Relaxed crystal structures

LaGaSb2 (I-42d), relaxed in r2SCAN:
{"group": "I-42d", "cell": {"a": 4.386, "c": 46.45}, "sites": [["La", "8c", 0, 0, 0.1932], ["Ga", "8d", 0.1501, 0.25, 0.125], ["Sb", "4a", 0, 0, 0], ["Sb", "4b", 0, 0, 0.5], ["Sb", "8c", 0, 0, 0.3317]]}

ZnGaAl2Sb4 (I-42m), relaxed in r2SCAN:
{"group": "I-42m", "cell": {"a": 6.111, "c": 12.377}, "sites": [["Zn", "2a", 0, 0, 0], ["Ga", "2b", 0, 0, 0.5], ["Al", "4d", 0, 0.5, 0.25], ["Sb", "8i", 0.2483, 0.2483, 0.1234]]}

GaAl4GeSb4 (I-4), relaxed in r2SCAN:
{"group": "I-4", "cell": {"a": 9.599, "c": 6.095}, "sites": [["Ga", "2a", 0, 0, 0], ["Ge", "2c", 0, 0.5, 0.25], ["Al", "8g", 0.1887, 0.4054, 0.0171], ["Sb", "8g", 0.2023, 0.9, 0.2506]]}

Ga4AlGeSb4 (I-4), relaxed in r2SCAN:
{"group": "I-4", "cell": {"a": 9.554, "c": 6.074}, "sites": [["Al", "2a", 0, 0, 0], ["Ge", "2c", 0, 0.5, 0.25], ["Ga", "8g", 0.1876, 0.4052, 0.0163], ["Sb", "8g", 0.2038, 0.8989, 0.2542]]}

Ga3Al2SiSb4 (C2), relaxed in r2SCAN:
{"group": "C2", "cell": {"a": 13.487, "b": 6.057, "c": 9.541, "beta": 134.96}, "sites": [["Ga", "2a", 0, 0, 0], ["Si", "2b", 0, 0.7539, 0.5], ["Al", "4c", 0.4065, 0.0194, 0.219], ["Ga", "4c", 0.8142, 0.9797, 0.4081], ["Sb", "4c", 0.898, 0.2513, 0.6951], ["Sb", "4c", 0.7964, 0.7478, 0.8955]]}

Ga2Al3SiSb4 (C2), relaxed in r2SCAN:
{"group": "C2", "cell": {"a": 13.494, "b": 6.079, "c": 9.557, "beta": 134.92}, "sites": [["Al", "2a", 0, 0, 0], ["Si", "2b", 0, 0.7524, 0.5], ["Al", "4c", 0.4063, 0.0189, 0.219], ["Ga", "4c", 0.8152, 0.9803, 0.4092], ["Sb", "4c", 0.8975, 0.2525, 0.694], ["Sb", "4c", 0.7957, 0.7453, 0.8952]]}

Ga2Al5Ge3Sb6 (Imm2), relaxed in r2SCAN:
{"group": "Imm2", "cell": {"a": 8.541, "b": 8.597, "c": 12.087}, "sites": [["Ge", "2a", 0, 0, 0.012], ["Ga", "2a", 0, 0, 0.4949], ["Ga", "2b", 0, 0.5, 0.5116], ["Al", "2b", 0, 0.5, -0.0026], ["Al", "8e", 0.247, 0.2382, 0.2413], ["Ge", "4c", 0.2516, 0, 0.122], ["Sb", "4d", 0, 0.2464, 0.8718], ["Sb", "4c", 0.2489, 0, 0.6239], ["Sb", "4d", 0, 0.2549, 0.3744]]}

Ga3Al2SiSb4 (P1), relaxed in r2SCAN:
{"group": "P1", "cell": {"a": 7.397, "b": 7.405, "c": 6.038, "alpha": 65.9, "beta": 65.89, "gamma": 80.4}, "sites": [["Al", "1a", 0, 0, 0], ["Si", "1a", 0.4994, 0.5018, 0.7509], ["Al", "1a", 0.5923, 0.2187, 0.6123], ["Ga", "1a", 0.4069, 0.7785, 0.4284], ["Ga", "1a", 0.2206, 0.4101, 0.1647], ["Ga", "1a", 0.7783, 0.5924, 0.7949], ["Sb", "1a", 0.1025, 0.695, 0.3563], ["Sb", "1a", 0.8987, 0.3068, 0.1499], ["Sb", "1a", 0.694, 0.8956, 0.953], ["Sb", "1a", 0.3036, 0.1035, 0.5397]]}
